Relaxed surfaces of Hf5N4 (I4/m)

Miller indices refer to the conventional cell with roughly a = 7.1 Å, c = 4.5 Å. A slab's termination, or an adsorbate's site, needn't be the most stable one. Unless it was free, the lattice is the bulk crystal's, which may come from another functional.

A (001) slab (20 Hf and 16 N atoms), relaxed in RPBE:
36
Lattice="7.1874 0 0 0 7.1874 0 0 0 21.9408" pbc="T T F"
N 5.008 0.729 7.426
N 0.729 2.179 7.426
N 6.459 5.008 7.426
N 2.179 6.459 7.426
Hf 0 0 7.579
Hf 2.807 1.358 7.613
Hf 5.83 2.807 7.613
Hf 1.358 4.381 7.613
Hf 4.381 5.83 7.613
Hf 5.024 0.728 9.847
N 2.891 1.418 9.793
Hf 0.728 2.163 9.847
N 5.769 2.891 9.793
Hf 3.594 3.594 9.797
N 1.418 4.296 9.793
Hf 6.459 5.024 9.847
N 4.296 5.769 9.793
Hf 2.163 6.459 9.847
Hf 0 0 12.144
N 5.012 0.703 12.148
Hf 2.866 1.43 12.094
N 0.703 2.175 12.148
Hf 5.757 2.866 12.094
Hf 1.43 4.322 12.094
N 6.485 5.012 12.148
Hf 4.322 5.757 12.094
N 2.175 6.485 12.148
Hf 4.952 0.787 14.327
Hf 0.787 2.236 14.327
Hf 6.401 4.952 14.327
Hf 2.236 6.401 14.327
Hf 3.594 3.594 14.362
N 2.865 1.414 14.514
N 5.773 2.865 14.514
N 1.414 4.322 14.514
N 4.322 5.773 14.514

A (001) slab with H added as an adsorbate (1 H, 20 Hf and 16 N atoms), relaxed in RPBE with the first 18 atoms held:
37
Lattice="7.1874 0 0 0 7.1874 0 0 0 21.9408" pbc="T T F"
N 5.008 0.729 6.176
N 0.729 2.179 6.176
N 6.459 5.008 6.176
N 2.179 6.459 6.176
Hf 0 0 6.329
Hf 2.807 1.358 6.363
Hf 5.83 2.807 6.363
Hf 1.358 4.381 6.363
Hf 4.381 5.83 6.363
N 2.891 1.418 8.543
N 5.769 2.891 8.543
Hf 3.594 3.594 8.547
N 1.418 4.296 8.543
N 4.296 5.769 8.543
Hf 5.024 0.728 8.597
Hf 0.728 2.163 8.597
Hf 6.459 5.024 8.597
Hf 2.163 6.459 8.597
Hf 2.858 1.408 10.83
Hf 5.758 2.873 10.848
Hf 1.426 4.338 10.825
N 5.013 0.705 10.893
N 0.705 2.186 10.889
N 6.482 5.016 10.915
Hf 4.335 5.754 10.852
N 2.185 6.475 10.914
Hf 0.005 7.179 10.899
Hf 0.796 2.237 13.034
Hf 4.922 0.796 13.052
Hf 3.632 3.61 13.091
Hf 6.479 5.001 13.133
Hf 2.177 6.385 13.127
N 2.852 1.421 13.249
N 1.471 4.249 13.158
N 5.795 2.869 13.279
N 4.325 5.789 13.281
H 0.473 6.257 14.395

A (001) slab with H added as an adsorbate (1 H, 20 Hf and 16 N atoms), relaxed in RPBE with the first 18 atoms held:
37
Lattice="7.1874 0 0 0 7.1874 0 0 0 21.9408" pbc="T T F"
N 5.008 0.729 6.176
N 0.729 2.179 6.176
N 6.459 5.008 6.176
N 2.179 6.459 6.176
Hf 0 0 6.329
Hf 2.807 1.358 6.363
Hf 5.83 2.807 6.363
Hf 1.358 4.381 6.363
Hf 4.381 5.83 6.363
N 2.891 1.418 8.543
N 5.769 2.891 8.543
Hf 3.594 3.594 8.547
N 1.418 4.296 8.543
N 4.296 5.769 8.543
Hf 5.024 0.728 8.597
Hf 0.728 2.163 8.597
Hf 6.459 5.024 8.597
Hf 2.163 6.459 8.597
Hf 2.864 1.428 10.839
Hf 5.76 2.864 10.839
Hf 1.428 4.324 10.839
Hf 4.324 5.76 10.839
Hf 0 0 10.855
N 5.012 0.707 10.901
N 0.706 2.176 10.901
N 6.481 5.012 10.901
N 2.176 6.481 10.901
H 0 0 12.947
Hf 4.945 0.784 13.08
Hf 0.784 2.242 13.08
Hf 3.593 3.594 13.117
Hf 6.404 4.945 13.08
Hf 2.242 6.404 13.08
N 2.869 1.416 13.26
N 5.771 2.869 13.26
N 1.416 4.319 13.26
N 4.319 5.772 13.26

A (001) slab with H added as an adsorbate (1 H, 20 Hf and 16 N atoms), relaxed in RPBE with the first 18 atoms held:
37
Lattice="7.1874 0 0 0 7.1874 0 0 0 21.9408" pbc="T T F"
N 5.008 0.729 6.176
N 0.729 2.179 6.176
N 6.459 5.008 6.176
N 2.179 6.459 6.176
Hf 0 0 6.329
Hf 2.807 1.358 6.363
Hf 5.83 2.807 6.363
Hf 1.358 4.381 6.363
Hf 4.381 5.83 6.363
N 2.891 1.418 8.543
N 5.769 2.891 8.543
Hf 3.594 3.594 8.547
N 1.418 4.296 8.543
N 4.296 5.769 8.543
Hf 5.024 0.728 8.597
Hf 0.728 2.163 8.597
Hf 6.459 5.024 8.597
Hf 2.163 6.459 8.597
Hf 2.847 1.411 10.843
Hf 5.776 2.847 10.843
Hf 1.411 4.34 10.843
Hf 4.34 5.776 10.843
Hf 0 0 10.897
N 5.007 0.713 10.899
N 0.713 2.181 10.899
N 6.474 5.007 10.899
N 2.181 6.474 10.899
Hf 4.944 0.791 13.079
Hf 0.791 2.244 13.079
Hf 6.397 4.944 13.079
Hf 2.244 6.397 13.079
N 2.858 1.398 13.234
N 5.79 2.858 13.234
N 1.398 4.329 13.234
N 4.329 5.79 13.234
Hf 3.594 3.594 13.304
H 3.594 3.594 15.205
